Relaxed structures: Al0.6875Ga0.3125As/GaAs0.9375Sb0.0625 on GaAs(001)

Each layer is strained to the substrate's lattice, and an alloy is one quasirandom cell.

A superlattice of the two layers (Al18As47Ga30Sb), relaxed in r2SCAN:
96
Lattice="7.9917 0 0 0 7.9917 0 0 0 34.1251" pbc="T T T"
Ga 3.996 0 0.694
Al 0 4.008 0.714
Al 3.996 3.997 0.702
Al 0 7.98 0.714
As 2.002 4 2.126
As 5.99 4 2.125
As 2.001 7.987 2.128
As 5.991 7.988 2.128
Al 2.001 2 3.542
Al 5.991 1.999 3.542
Al 2.004 5.992 3.55
Al 5.988 5.992 3.548
As 0 1.996 4.96
As 3.996 1.995 4.964
As 3.997 5.996 4.971
As 7.99 5.996 4.961
Al 3.995 0 6.39
Al 0.002 3.997 6.378
Ga 3.996 3.995 6.389
Al 0.001 7.991 6.383
As 1.996 0.003 7.801
As 5.995 0.001 7.799
As 1.995 3.992 7.803
As 5.998 3.995 7.802
Al 1.998 1.994 9.222
Ga 5.993 1.996 9.223
Ga 1.999 5.994 9.219
Ga 5.992 5.995 9.221
As 0.003 1.999 10.641
As 3.994 2.001 10.641
As 0 5.993 10.641
As 3.996 5.99 10.642
Ga 3.997 0 12.056
Al 7.99 0.001 12.053
Al 3.998 3.994 12.064
Al 7.99 3.995 12.057
As 1.994 0.001 13.478
As 5.997 0 13.48
As 1.997 3.995 13.477
As 5.995 3.997 13.48
Al 1.999 1.998 14.898
Al 5.993 1.998 14.898
Al 1.999 5.994 14.895
Al 5.992 5.994 14.897
As 0 1.997 16.314
As 3.996 1.998 16.312
As 0 5.996 16.311
As 3.995 5.994 16.308
Ga 0 3.998 17.735
Ga 3.996 4 17.73
Ga 0 7.99 17.737
Ga 3.996 7.988 17.73
As 2.002 4 19.149
As 5.99 4 19.148
As 2.002 7.988 19.149
As 5.99 7.988 19.149
Ga 2.008 1.998 20.555
Ga 5.984 1.998 20.555
Ga 1.999 5.994 20.573
Ga 5.993 5.994 20.573
As 0 1.998 21.944
As 3.996 1.998 21.99
As 0 5.994 21.99
As 3.996 5.994 21.996
Ga 0 0.025 23.377
Ga 3.996 0.001 23.414
Ga 0 3.971 23.377
Ga 3.996 3.995 23.414
As 1.979 0.021 24.812
As 6.013 0.021 24.813
As 1.979 3.975 24.812
As 6.013 3.975 24.812
Ga 1.909 5.994 26.186
Ga 6.083 5.994 26.186
Ga 1.994 1.998 26.272
Ga 5.998 1.998 26.272
As 0 1.998 27.697
As 3.996 1.998 27.701
As 0 5.994 27.692
Sb 3.996 5.994 27.696
Ga 0 0.004 29.121
Ga 0 3.993 29.123
Ga 3.996 0.089 29.206
Ga 3.996 3.907 29.206
As 1.977 0.019 30.579
As 6.014 0.019 30.579
As 1.978 3.977 30.581
As 6.013 3.977 30.581
Ga 1.971 1.996 32.015
Ga 6.021 1.996 32.015
Ga 1.998 5.996 31.977
Ga 5.994 5.996 31.977
As 3.996 2.001 33.404
As 0 5.994 33.406
As 3.996 5.991 33.399
As 0 1.998 33.457
